Relaxed crystal structures

InSbTe2 (R3m), relaxed in r2SCAN:
{"group": "R3m", "cell": {"a": 4.372, "c": 24.756}, "sites": [["In", "3a", 0, 0, 0], ["Sb", "3a", 0, 0, 0.1776], ["Te", "3a", 0, 0, 0.5887], ["Te", "3a", 0, 0, 0.7762]]}

InTe2 (Cmcm), relaxed in r2SCAN:
{"group": "Cmcm", "cell": {"a": 4.299, "b": 14.821, "c": 5.951}, "sites": [["In", "4c", 0, 0.1638, 0.25], ["Te", "4c", 0, 0.5187, 0.25], ["Te", "4c", 0, 0.8036, 0.25]]}
